Relaxed structures from a DFT study of an adlayer of PF3 on Mo/N-terminated β-Mo2N(001)

They can include metastable forms and reference structures, such as a clean host or a free molecule. Learned potentials proposed many of the starting structures, and made any amorphous part.

A slab (F6Mo72N36P2), relaxed in rev-vdW-DF2 with the first 72 atoms held:
116
Lattice="12.0037 0 0 -3.0009 9.0027 0 0 0 27.5" pbc="T T F"
Mo 1.511 1.5 6
Mo 7.512 1.5 6
Mo -1.49 4.501 6
Mo 4.511 4.501 6
Mo 1.51 7.502 6
Mo 7.512 7.502 6
N 0.01 0 6.094
N 6.012 0 6.094
N 3.011 3.001 6.094
N 9.013 3.001 6.094
N 0.01 6.002 6.094
N 6.012 6.002 6.094
Mo 4.511 1.5 6.189
Mo 10.513 1.5 6.189
Mo 1.511 4.501 6.189
Mo 7.512 4.501 6.189
Mo -1.49 7.502 6.189
Mo 4.511 7.502 6.189
Mo 3.011 0 7.997
Mo 9.013 0 7.997
Mo 0.01 3.001 7.997
Mo 6.012 3.001 7.997
Mo 3.011 6.002 7.997
Mo 9.013 6.002 7.997
N 1.511 1.5 8.091
N 7.512 1.5 8.091
N -1.49 4.501 8.091
N 4.511 4.501 8.091
N 1.51 7.502 8.091
N 7.512 7.502 8.091
Mo 0.01 0 8.185
Mo 6.012 0 8.185
Mo 3.011 3.001 8.185
Mo 9.013 3.001 8.185
Mo 0.01 6.002 8.185
Mo 6.012 6.002 8.185
Mo 4.511 1.5 9.993
Mo 10.513 1.5 9.993
Mo 1.511 4.501 9.993
Mo 7.512 4.501 9.993
Mo -1.49 7.502 9.993
Mo 4.511 7.502 9.993
N 3.011 0 10.088
N 9.013 0 10.088
N 0.01 3.001 10.088
N 6.012 3.001 10.088
N 3.011 6.002 10.088
N 9.013 6.002 10.088
Mo 1.511 1.5 10.182
Mo 7.512 1.5 10.182
Mo -1.49 4.501 10.182
Mo 4.511 4.501 10.182
Mo 1.51 7.502 10.182
Mo 7.512 7.502 10.182
Mo 0.01 0 11.99
Mo 6.012 0 11.99
Mo 3.011 3.001 11.99
Mo 9.013 3.001 11.99
Mo 0.01 6.002 11.99
Mo 6.012 6.002 11.99
N 4.511 1.5 12.084
N 10.513 1.5 12.084
N 1.511 4.501 12.084
N 7.512 4.501 12.084
N -1.49 7.502 12.084
N 4.511 7.502 12.084
Mo 3.011 0 12.178
Mo 9.013 0 12.178
Mo 0.01 3.001 12.178
Mo 6.012 3.001 12.178
Mo 3.011 6.002 12.178
Mo 9.013 6.002 12.178
Mo 7.512 7.502 13.919
Mo 1.51 7.502 13.988
N 0 0.001 14.093
N 3.011 3.001 14.057
N 9.013 3.001 14.051
N 0.009 6.016 14.101
N 6.021 6.002 14.094
N 3.011 8.988 14.101
Mo 1.475 1.484 14.19
Mo 7.483 1.458 14.208
Mo 4.545 1.554 14.237
Mo 10.55 1.59 14.208
Mo 1.478 4.448 14.236
Mo 7.476 4.412 14.208
Mo -1.462 4.544 14.207
Mo 4.547 4.518 14.19
Mo 4.472 7.441 14.242
Mo -1.453 7.562 14.242
N 7.512 7.502 15.92
Mo 0.018 3.012 15.978
Mo 3.011 3 16.034
Mo 6.004 2.991 15.978
Mo 9.014 3 16.025
Mo 3.052 6.082 16.012
N 1.511 7.503 16.049
Mo -0.032 8.923 16.011
Mo 0.063 0.106 16.119
Mo 5.958 5.895 16.119
Mo 8.972 6.021 16.07
Mo 6.051 8.984 16.07
Mo 6.155 0.077 16.179
Mo -0.133 5.924 16.178
N 1.539 1.608 16.372
N 7.551 1.627 16.378
N 4.482 4.393 16.372
N 10.474 4.375 16.378
P -1.556 7.528 17.387
P 4.577 7.476 17.389
F 10.598 0.47 17.613
F 7.426 5.532 17.613
F 5.376 0.583 17.902
F 0.647 5.418 17.901
F -1.567 7.487 19.001
F 4.589 7.521 19.003

A slab (F9Mo72N36P3), relaxed in rev-vdW-DF2 with the first 72 atoms held:
120
Lattice="12.0037 0 0 -3.0009 9.0027 0 0 0 27.5" pbc="T T F"
Mo 1.511 1.5 6
Mo 7.512 1.5 6
Mo -1.49 4.501 6
Mo 4.511 4.501 6
Mo 1.51 7.502 6
Mo 7.512 7.502 6
N 0.01 0 6.094
N 6.012 0 6.094
N 3.011 3.001 6.094
N 9.013 3.001 6.094
N 0.01 6.002 6.094
N 6.012 6.002 6.094
Mo 4.511 1.5 6.189
Mo 10.513 1.5 6.189
Mo 1.511 4.501 6.189
Mo 7.512 4.501 6.189
Mo -1.49 7.502 6.189
Mo 4.511 7.502 6.189
Mo 3.011 0 7.997
Mo 9.013 0 7.997
Mo 0.01 3.001 7.997
Mo 6.012 3.001 7.997
Mo 3.011 6.002 7.997
Mo 9.013 6.002 7.997
N 1.511 1.5 8.091
N 7.512 1.5 8.091
N -1.49 4.501 8.091
N 4.511 4.501 8.091
N 1.51 7.502 8.091
N 7.512 7.502 8.091
Mo 0.01 0 8.185
Mo 6.012 0 8.185
Mo 3.011 3.001 8.185
Mo 9.013 3.001 8.185
Mo 0.01 6.002 8.185
Mo 6.012 6.002 8.185
Mo 4.511 1.5 9.993
Mo 10.513 1.5 9.993
Mo 1.511 4.501 9.993
Mo 7.512 4.501 9.993
Mo -1.49 7.502 9.993
Mo 4.511 7.502 9.993
N 3.011 0 10.088
N 9.013 0 10.088
N 0.01 3.001 10.088
N 6.012 3.001 10.088
N 3.011 6.002 10.088
N 9.013 6.002 10.088
Mo 1.511 1.5 10.182
Mo 7.512 1.5 10.182
Mo -1.49 4.501 10.182
Mo 4.511 4.501 10.182
Mo 1.51 7.502 10.182
Mo 7.512 7.502 10.182
Mo 0.01 0 11.99
Mo 6.012 0 11.99
Mo 3.011 3.001 11.99
Mo 9.013 3.001 11.99
Mo 0.01 6.002 11.99
Mo 6.012 6.002 11.99
N 4.511 1.5 12.084
N 10.513 1.5 12.084
N 1.511 4.501 12.084
N 7.512 4.501 12.084
N -1.49 7.502 12.084
N 4.511 7.502 12.084
Mo 3.011 0 12.178
Mo 9.013 0 12.178
Mo 0.01 3.001 12.178
Mo 6.012 3.001 12.178
Mo 3.011 6.002 12.178
Mo 9.013 6.002 12.178
Mo 1.49 1.499 13.952
N 8.987 3.028 14.028
Mo 10.498 4.513 14.032
N 3.039 8.972 14.03
N 11.991 0.017 14.086
Mo 7.548 1.47 14.116
N 3.004 2.97 14.088
N 0.025 5.997 14.092
N 5.985 6.011 14.058
Mo 4.507 1.472 14.211
Mo 10.502 1.495 14.187
Mo 1.532 4.505 14.213
Mo 4.436 4.512 14.176
Mo 7.575 4.59 14.215
Mo -1.511 7.498 14.22
Mo 1.556 7.451 14.172
Mo 7.51 7.549 14.187
Mo 4.502 7.505 14.29
Mo 6.031 2.996 15.946
Mo 2.963 0.012 15.963
N 1.528 1.457 16.003
Mo 9.053 2.905 16.043
Mo 0.016 2.966 16.008
Mo 6.073 5.958 16.036
Mo 9.066 6.008 15.953
Mo 5.848 0.126 16.113
Mo 3.117 3.136 16.124
N 10.459 4.552 16.081
Mo 9.012 0.013 16.165
N 7.505 1.488 16.204
Mo 0.119 6.024 16.181
Mo 3.02 6.013 16.166
Mo 8.829 8.948 16.198
N 4.631 4.544 16.317
N 7.478 7.39 16.318
N 1.546 7.544 16.292
P 1.435 4.347 17.381
P 10.588 1.675 17.45
F 2.893 0.026 17.853
P 5.38 1.804 17.892
F -0.637 6.354 17.918
F 3.502 6.472 17.973
F -2.668 8.481 17.979
F 5.501 8.56 17.962
F 3.801 2.388 18.169
F 10.551 1.554 19.039
F 1.502 4.386 18.974
F 5.793 1.863 19.424

A slab (F9Mo72N36P3), relaxed in rev-vdW-DF2 with the first 72 atoms held:
120
Lattice="12.0037 0 0 -3.0009 9.0027 0 0 0 27.5" pbc="T T F"
Mo 1.511 1.5 6
Mo 7.512 1.5 6
Mo -1.49 4.501 6
Mo 4.511 4.501 6
Mo 1.51 7.502 6
Mo 7.512 7.502 6
N 0.01 0 6.094
N 6.012 0 6.094
N 3.011 3.001 6.094
N 9.013 3.001 6.094
N 0.01 6.002 6.094
N 6.012 6.002 6.094
Mo 4.511 1.5 6.189
Mo 10.513 1.5 6.189
Mo 1.511 4.501 6.189
Mo 7.512 4.501 6.189
Mo -1.49 7.502 6.189
Mo 4.511 7.502 6.189
Mo 3.011 0 7.997
Mo 9.013 0 7.997
Mo 0.01 3.001 7.997
Mo 6.012 3.001 7.997
Mo 3.011 6.002 7.997
Mo 9.013 6.002 7.997
N 1.511 1.5 8.091
N 7.512 1.5 8.091
N -1.49 4.501 8.091
N 4.511 4.501 8.091
N 1.51 7.502 8.091
N 7.512 7.502 8.091
Mo 0.01 0 8.185
Mo 6.012 0 8.185
Mo 3.011 3.001 8.185
Mo 9.013 3.001 8.185
Mo 0.01 6.002 8.185
Mo 6.012 6.002 8.185
Mo 4.511 1.5 9.993
Mo 10.513 1.5 9.993
Mo 1.511 4.501 9.993
Mo 7.512 4.501 9.993
Mo -1.49 7.502 9.993
Mo 4.511 7.502 9.993
N 3.011 0 10.088
N 9.013 0 10.088
N 0.01 3.001 10.088
N 6.012 3.001 10.088
N 3.011 6.002 10.088
N 9.013 6.002 10.088
Mo 1.511 1.5 10.182
Mo 7.512 1.5 10.182
Mo -1.49 4.501 10.182
Mo 4.511 4.501 10.182
Mo 1.51 7.502 10.182
Mo 7.512 7.502 10.182
Mo 0.01 0 11.99
Mo 6.012 0 11.99
Mo 3.011 3.001 11.99
Mo 9.013 3.001 11.99
Mo 0.01 6.002 11.99
Mo 6.012 6.002 11.99
N 4.511 1.5 12.084
N 10.513 1.5 12.084
N 1.511 4.501 12.084
N 7.512 4.501 12.084
N -1.49 7.502 12.084
N 4.511 7.502 12.084
Mo 3.011 0 12.178
Mo 9.013 0 12.178
Mo 0.01 3.001 12.178
Mo 6.012 3.001 12.178
Mo 3.011 6.002 12.178
Mo 9.013 6.002 12.178
N 0.014 0.001 14.034
Mo 7.529 1.516 14.035
N 9.034 3.009 14.001
N 6.017 0.016 14.106
N 2.99 3.033 14.055
Mo 10.513 4.447 14.146
N 0.018 6.009 14.066
N 6.027 6.006 14.061
Mo 7.508 7.522 14.067
Mo 1.48 1.497 14.162
Mo 7.45 4.437 14.235
Mo 4.502 4.544 14.181
Mo -1.448 7.544 14.245
Mo 1.56 7.5 14.219
Mo 4.552 7.555 14.211
Mo 4.495 1.534 14.253
Mo 10.564 1.541 14.251
Mo 1.469 4.485 14.262
Mo 3.008 0.034 15.956
Mo 0.008 2.995 15.985
Mo 3.01 2.997 16.04
Mo 6.034 2.978 15.951
Mo 9.031 6.049 16.045
Mo -0.068 6.054 16.049
Mo 5.943 8.956 15.993
Mo 0.053 0.004 16.054
N 7.475 1.508 16.108
Mo 9.022 3.013 16.102
Mo 5.88 5.972 16.083
N 7.496 7.517 16.129
Mo 2.994 6.003 16.19
Mo 2.937 8.892 16.192
N 1.52 1.518 16.337
N 4.507 4.397 16.326
N -1.445 4.475 16.274
N 1.374 7.484 16.355
P 4.594 7.534 17.442
F 5.452 0.658 17.933
F 2.399 5.346 17.943
P 9.313 6.813 18.229
F 9.13 8.466 18.375
P 8.913 2.845 18.514
F -1.318 6.72 19.015
F 4.495 7.531 19.054
F 9.212 1.47 19.228
F 7.552 3.147 19.251
F 9.871 3.766 19.365
F 8.362 6.515 19.458

A slab (F9Mo72N36P3), relaxed in rev-vdW-DF2 with the first 72 atoms held:
120
Lattice="12.0037 0 0 -3.0009 9.0027 0 0 0 27.5" pbc="T T F"
Mo 1.511 1.5 6
Mo 7.512 1.5 6
Mo -1.49 4.501 6
Mo 4.511 4.501 6
Mo 1.51 7.502 6
Mo 7.512 7.502 6
N 0.01 0 6.094
N 6.012 0 6.094
N 3.011 3.001 6.094
N 9.013 3.001 6.094
N 0.01 6.002 6.094
N 6.012 6.002 6.094
Mo 4.511 1.5 6.189
Mo 10.513 1.5 6.189
Mo 1.511 4.501 6.189
Mo 7.512 4.501 6.189
Mo -1.49 7.502 6.189
Mo 4.511 7.502 6.189
Mo 3.011 0 7.997
Mo 9.013 0 7.997
Mo 0.01 3.001 7.997
Mo 6.012 3.001 7.997
Mo 3.011 6.002 7.997
Mo 9.013 6.002 7.997
N 1.511 1.5 8.091
N 7.512 1.5 8.091
N -1.49 4.501 8.091
N 4.511 4.501 8.091
N 1.51 7.502 8.091
N 7.512 7.502 8.091
Mo 0.01 0 8.185
Mo 6.012 0 8.185
Mo 3.011 3.001 8.185
Mo 9.013 3.001 8.185
Mo 0.01 6.002 8.185
Mo 6.012 6.002 8.185
Mo 4.511 1.5 9.993
Mo 10.513 1.5 9.993
Mo 1.511 4.501 9.993
Mo 7.512 4.501 9.993
Mo -1.49 7.502 9.993
Mo 4.511 7.502 9.993
N 3.011 0 10.088
N 9.013 0 10.088
N 0.01 3.001 10.088
N 6.012 3.001 10.088
N 3.011 6.002 10.088
N 9.013 6.002 10.088
Mo 1.511 1.5 10.182
Mo 7.512 1.5 10.182
Mo -1.49 4.501 10.182
Mo 4.511 4.501 10.182
Mo 1.51 7.502 10.182
Mo 7.512 7.502 10.182
Mo 0.01 0 11.99
Mo 6.012 0 11.99
Mo 3.011 3.001 11.99
Mo 9.013 3.001 11.99
Mo 0.01 6.002 11.99
Mo 6.012 6.002 11.99
N 4.511 1.5 12.084
N 10.513 1.5 12.084
N 1.511 4.501 12.084
N 7.512 4.501 12.084
N -1.49 7.502 12.084
N 4.511 7.502 12.084
Mo 3.011 0 12.178
Mo 9.013 0 12.178
Mo 0.01 3.001 12.178
Mo 6.012 3.001 12.178
Mo 3.011 6.002 12.178
Mo 9.013 6.002 12.178
Mo 7.53 1.528 13.976
N 9.028 3.018 14.045
N 6.03 6.013 13.995
N 0.016 0.013 14.097
N 6.04 0.01 14.097
N 3.02 3.002 14.067
Mo 4.508 4.507 14.069
N 0.019 6.024 14.053
Mo 1.518 1.518 14.16
Mo 4.549 1.513 14.21
Mo 10.565 1.54 14.239
Mo 1.532 4.544 14.231
Mo 10.5 4.487 14.172
Mo 7.566 4.559 14.211
Mo 4.468 7.412 14.214
Mo 1.527 7.541 14.196
Mo 7.5 7.526 14.175
Mo -1.498 7.482 14.272
Mo 3.027 5.963 15.944
N 7.508 1.581 16.007
Mo 5.966 2.971 15.962
Mo 0.018 5.98 16.034
Mo 9.016 6.01 15.981
Mo 8.941 0.06 16.079
Mo -0.057 2.901 16.067
Mo 9.106 3.029 16.07
Mo 6.033 5.933 16.079
Mo 2.948 8.919 16.121
N 1.456 1.433 16.24
Mo 3.006 2.91 16.156
N 4.472 4.505 16.155
Mo 8.842 8.929 16.222
Mo 0.026 8.99 16.173
N -1.478 4.581 16.335
N 1.535 7.36 16.34
N 7.442 7.403 16.261
P 4.653 1.539 17.389
P 10.401 1.527 17.466
F 4.393 8.581 17.639
F 2.432 3.553 17.913
F 9.196 8.333 18.023
F -0.277 8.496 18.005
P 5.833 5.916 18.533
F 4.563 1.521 18.989
F 10.428 1.41 19.07
F 4.364 5.866 19.091
F 6.414 7.13 19.326
F 6.436 4.746 19.391

A slab (F9Mo72N36P3), relaxed in rev-vdW-DF2 with the first 72 atoms held:
120
Lattice="12.0037 0 0 -3.0009 9.0027 0 0 0 27.5" pbc="T T F"
Mo 1.511 1.5 6
Mo 7.512 1.5 6
Mo -1.49 4.501 6
Mo 4.511 4.501 6
Mo 1.51 7.502 6
Mo 7.512 7.502 6
N 0.01 0 6.094
N 6.012 0 6.094
N 3.011 3.001 6.094
N 9.013 3.001 6.094
N 0.01 6.002 6.094
N 6.012 6.002 6.094
Mo 4.511 1.5 6.189
Mo 10.513 1.5 6.189
Mo 1.511 4.501 6.189
Mo 7.512 4.501 6.189
Mo -1.49 7.502 6.189
Mo 4.511 7.502 6.189
Mo 3.011 0 7.997
Mo 9.013 0 7.997
Mo 0.01 3.001 7.997
Mo 6.012 3.001 7.997
Mo 3.011 6.002 7.997
Mo 9.013 6.002 7.997
N 1.511 1.5 8.091
N 7.512 1.5 8.091
N -1.49 4.501 8.091
N 4.511 4.501 8.091
N 1.51 7.502 8.091
N 7.512 7.502 8.091
Mo 0.01 0 8.185
Mo 6.012 0 8.185
Mo 3.011 3.001 8.185
Mo 9.013 3.001 8.185
Mo 0.01 6.002 8.185
Mo 6.012 6.002 8.185
Mo 4.511 1.5 9.993
Mo 10.513 1.5 9.993
Mo 1.511 4.501 9.993
Mo 7.512 4.501 9.993
Mo -1.49 7.502 9.993
Mo 4.511 7.502 9.993
N 3.011 0 10.088
N 9.013 0 10.088
N 0.01 3.001 10.088
N 6.012 3.001 10.088
N 3.011 6.002 10.088
N 9.013 6.002 10.088
Mo 1.511 1.5 10.182
Mo 7.512 1.5 10.182
Mo -1.49 4.501 10.182
Mo 4.511 4.501 10.182
Mo 1.51 7.502 10.182
Mo 7.512 7.502 10.182
Mo 0.01 0 11.99
Mo 6.012 0 11.99
Mo 3.011 3.001 11.99
Mo 9.013 3.001 11.99
Mo 0.01 6.002 11.99
Mo 6.012 6.002 11.99
N 4.511 1.5 12.084
N 10.513 1.5 12.084
N 1.511 4.501 12.084
N 7.512 4.501 12.084
N -1.49 7.502 12.084
N 4.511 7.502 12.084
Mo 3.011 0 12.178
Mo 9.013 0 12.178
Mo 0.01 3.001 12.178
Mo 6.012 3.001 12.178
Mo 3.011 6.002 12.178
Mo 9.013 6.002 12.178
N 9 3.006 14.007
N -0.014 5.997 14.043
N 8.992 8.994 14.027
Mo 1.506 1.482 14.091
Mo 7.498 1.529 14.146
N 3.005 2.99 14.095
N 6.021 5.979 14.054
Mo 1.519 7.508 14.138
Mo 7.521 7.507 14.14
N 3.018 8.989 14.058
Mo 4.482 1.476 14.217
Mo 1.497 4.53 14.249
Mo 4.51 4.454 14.191
Mo 10.493 4.465 14.15
Mo -1.501 7.504 14.222
Mo 4.507 7.476 14.247
Mo 10.529 1.521 14.273
Mo 7.483 4.474 14.269
Mo 9.005 0.007 15.971
Mo 3.049 0.072 16.006
Mo 0.042 2.999 15.964
Mo 3.002 6.03 15.969
Mo 5.981 6.027 16.043
Mo 9.049 6.044 16.045
Mo -0.005 6.053 16.025
Mo 9.009 8.971 16.048
Mo 5.948 0.044 16.087
Mo 9.102 2.947 16.116
N 1.47 1.504 16.178
N 7.547 1.479 16.239
Mo 6.016 3.002 16.166
Mo 3.091 3.063 16.187
N -1.439 4.507 16.264
N 4.516 4.608 16.318
N 1.513 7.456 16.28
N 7.452 7.524 16.262
P 4.449 1.41 17.449
F 2.363 3.611 17.925
F 6.478 3.468 18.014
P 9.251 6.791 18.267
F -2.792 8.45 18.392
P 9.426 2.704 18.5
F 10.949 2.669 18.957
F 4.507 1.564 19.052
F 8.909 1.389 19.196
F -1.482 6.566 19.178
F 8.143 6.6 19.376
F 8.948 3.745 19.58

A slab (F9Mo72N36P3), relaxed in rev-vdW-DF2 with the first 72 atoms held:
120
Lattice="12.0037 0 0 -3.0009 9.0027 0 0 0 27.5" pbc="T T F"
Mo 1.511 1.5 6
Mo 7.512 1.5 6
Mo -1.49 4.501 6
Mo 4.511 4.501 6
Mo 1.51 7.502 6
Mo 7.512 7.502 6
N 0.01 0 6.094
N 6.012 0 6.094
N 3.011 3.001 6.094
N 9.013 3.001 6.094
N 0.01 6.002 6.094
N 6.012 6.002 6.094
Mo 4.511 1.5 6.189
Mo 10.513 1.5 6.189
Mo 1.511 4.501 6.189
Mo 7.512 4.501 6.189
Mo -1.49 7.502 6.189
Mo 4.511 7.502 6.189
Mo 3.011 0 7.997
Mo 9.013 0 7.997
Mo 0.01 3.001 7.997
Mo 6.012 3.001 7.997
Mo 3.011 6.002 7.997
Mo 9.013 6.002 7.997
N 1.511 1.5 8.091
N 7.512 1.5 8.091
N -1.49 4.501 8.091
N 4.511 4.501 8.091
N 1.51 7.502 8.091
N 7.512 7.502 8.091
Mo 0.01 0 8.185
Mo 6.012 0 8.185
Mo 3.011 3.001 8.185
Mo 9.013 3.001 8.185
Mo 0.01 6.002 8.185
Mo 6.012 6.002 8.185
Mo 4.511 1.5 9.993
Mo 10.513 1.5 9.993
Mo 1.511 4.501 9.993
Mo 7.512 4.501 9.993
Mo -1.49 7.502 9.993
Mo 4.511 7.502 9.993
N 3.011 0 10.088
N 9.013 0 10.088
N 0.01 3.001 10.088
N 6.012 3.001 10.088
N 3.011 6.002 10.088
N 9.013 6.002 10.088
Mo 1.511 1.5 10.182
Mo 7.512 1.5 10.182
Mo -1.49 4.501 10.182
Mo 4.511 4.501 10.182
Mo 1.51 7.502 10.182
Mo 7.512 7.502 10.182
Mo 0.01 0 11.99
Mo 6.012 0 11.99
Mo 3.011 3.001 11.99
Mo 9.013 3.001 11.99
Mo 0.01 6.002 11.99
Mo 6.012 6.002 11.99
N 4.511 1.5 12.084
N 10.513 1.5 12.084
N 1.511 4.501 12.084
N 7.512 4.501 12.084
N -1.49 7.502 12.084
N 4.511 7.502 12.084
Mo 3.011 0 12.178
Mo 9.013 0 12.178
Mo 0.01 3.001 12.178
Mo 6.012 3.001 12.178
Mo 3.011 6.002 12.178
Mo 9.013 6.002 12.178
N -0.021 6.012 14.025
N 6.027 5.988 14.006
N 11.994 0.005 14.06
N 3.006 3.013 14.084
N 9.001 3.002 14.051
Mo -1.485 4.492 14.134
Mo 4.54 4.479 14.095
Mo 1.501 7.506 14.136
N 3.008 8.994 14.063
Mo 1.536 1.511 14.171
Mo 4.486 1.493 14.221
Mo 7.493 1.498 14.172
Mo -1.502 7.513 14.223
Mo 4.497 7.487 14.241
Mo 7.48 7.475 14.153
Mo 10.523 1.528 14.269
Mo 1.479 4.532 14.255
Mo 7.48 4.476 14.264
Mo 0.003 0.01 16.045
Mo 9.033 0.001 15.981
Mo 3.066 0.059 16.025
Mo 0.021 2.998 15.972
Mo 8.976 2.995 16.043
Mo -0.037 6.05 16.039
Mo 3.027 6.023 15.956
Mo 9.06 6.034 16.039
Mo 5.968 0.082 16.091
Mo 5.999 3.015 16.143
Mo 5.954 6.113 16.109
Mo 2.953 2.956 16.177
N -1.469 4.432 16.246
N 4.498 4.534 16.164
N 1.522 7.447 16.247
N 1.434 1.466 16.309
N 7.584 1.457 16.301
N 7.531 7.536 16.28
P 4.459 1.419 17.451
F 2.391 3.662 17.921
F 6.464 3.457 18.001
P 9.798 6.189 18.271
F -0.549 6.195 18.393
P 5.722 6.374 18.507
F 5.7 7.883 19.01
F 4.502 1.602 19.052
F 4.422 5.839 19.205
F -2.464 7.427 19.214
F 9.636 5.043 19.344
F 6.785 5.869 19.554

A slab (F9Mo72N36P3), relaxed in rev-vdW-DF2 with the first 72 atoms held:
120
Lattice="12.0037 0 0 -3.0009 9.0027 0 0 0 27.5" pbc="T T F"
Mo 1.511 1.5 6
Mo 7.512 1.5 6
Mo -1.49 4.501 6
Mo 4.511 4.501 6
Mo 1.51 7.502 6
Mo 7.512 7.502 6
N 0.01 0 6.094
N 6.012 0 6.094
N 3.011 3.001 6.094
N 9.013 3.001 6.094
N 0.01 6.002 6.094
N 6.012 6.002 6.094
Mo 4.511 1.5 6.189
Mo 10.513 1.5 6.189
Mo 1.511 4.501 6.189
Mo 7.512 4.501 6.189
Mo -1.49 7.502 6.189
Mo 4.511 7.502 6.189
Mo 3.011 0 7.997
Mo 9.013 0 7.997
Mo 0.01 3.001 7.997
Mo 6.012 3.001 7.997
Mo 3.011 6.002 7.997
Mo 9.013 6.002 7.997
N 1.511 1.5 8.091
N 7.512 1.5 8.091
N -1.49 4.501 8.091
N 4.511 4.501 8.091
N 1.51 7.502 8.091
N 7.512 7.502 8.091
Mo 0.01 0 8.185
Mo 6.012 0 8.185
Mo 3.011 3.001 8.185
Mo 9.013 3.001 8.185
Mo 0.01 6.002 8.185
Mo 6.012 6.002 8.185
Mo 4.511 1.5 9.993
Mo 10.513 1.5 9.993
Mo 1.511 4.501 9.993
Mo 7.512 4.501 9.993
Mo -1.49 7.502 9.993
Mo 4.511 7.502 9.993
N 3.011 0 10.088
N 9.013 0 10.088
N 0.01 3.001 10.088
N 6.012 3.001 10.088
N 3.011 6.002 10.088
N 9.013 6.002 10.088
Mo 1.511 1.5 10.182
Mo 7.512 1.5 10.182
Mo -1.49 4.501 10.182
Mo 4.511 4.501 10.182
Mo 1.51 7.502 10.182
Mo 7.512 7.502 10.182
Mo 0.01 0 11.99
Mo 6.012 0 11.99
Mo 3.011 3.001 11.99
Mo 9.013 3.001 11.99
Mo 0.01 6.002 11.99
Mo 6.012 6.002 11.99
N 4.511 1.5 12.084
N 10.513 1.5 12.084
N 1.511 4.501 12.084
N 7.512 4.501 12.084
N -1.49 7.502 12.084
N 4.511 7.502 12.084
Mo 3.011 0 12.178
Mo 9.013 0 12.178
Mo 0.01 3.001 12.178
Mo 6.012 3.001 12.178
Mo 3.011 6.002 12.178
Mo 9.013 6.002 12.178
N -0.013 6.003 14.009
N 6.03 5.974 14.002
Mo 1.482 7.5 14.015
N 0 0.001 14.056
N 3.002 3.01 14.056
N 9.005 2.989 14.072
N 2.997 8.994 14.101
Mo 1.502 1.524 14.151
Mo 4.482 1.462 14.222
Mo 7.47 1.49 14.214
Mo -1.471 4.538 14.181
Mo 1.522 4.521 14.249
Mo 4.532 4.489 14.153
Mo -1.534 7.463 14.244
Mo 7.506 7.464 14.16
Mo 10.513 1.501 14.273
Mo 7.549 4.513 14.274
Mo 4.528 7.473 14.255
Mo 3.01 6.041 15.949
Mo 0.049 0.01 16.039
Mo 3.057 0.018 16.013
Mo 0.012 3.008 15.982
Mo 9.014 6.001 15.989
Mo 6.035 8.982 15.971
Mo 3.058 2.929 16.081
Mo 9.038 2.98 16.057
Mo -0.019 5.943 16.113
Mo 6.021 6.049 16.098
N 1.508 7.479 16.076
Mo 6.086 0.087 16.178
Mo 5.999 2.99 16.181
N 4.491 4.558 16.244
N 1.447 1.536 16.286
N 10.467 4.468 16.341
N 7.574 7.525 16.299
N 7.638 1.502 16.355
P 4.413 1.42 17.439
F 3.513 8.266 17.912
F 6.438 3.45 18.04
P 0.035 5.973 18.526
P 6.087 6.266 18.537
F 4.565 1.453 19.044
F 6.141 7.761 19.053
F 0.037 4.577 19.272
F -1.158 6.61 19.347
F 1.231 6.671 19.261
F 4.924 5.709 19.422
F 7.327 5.753 19.361
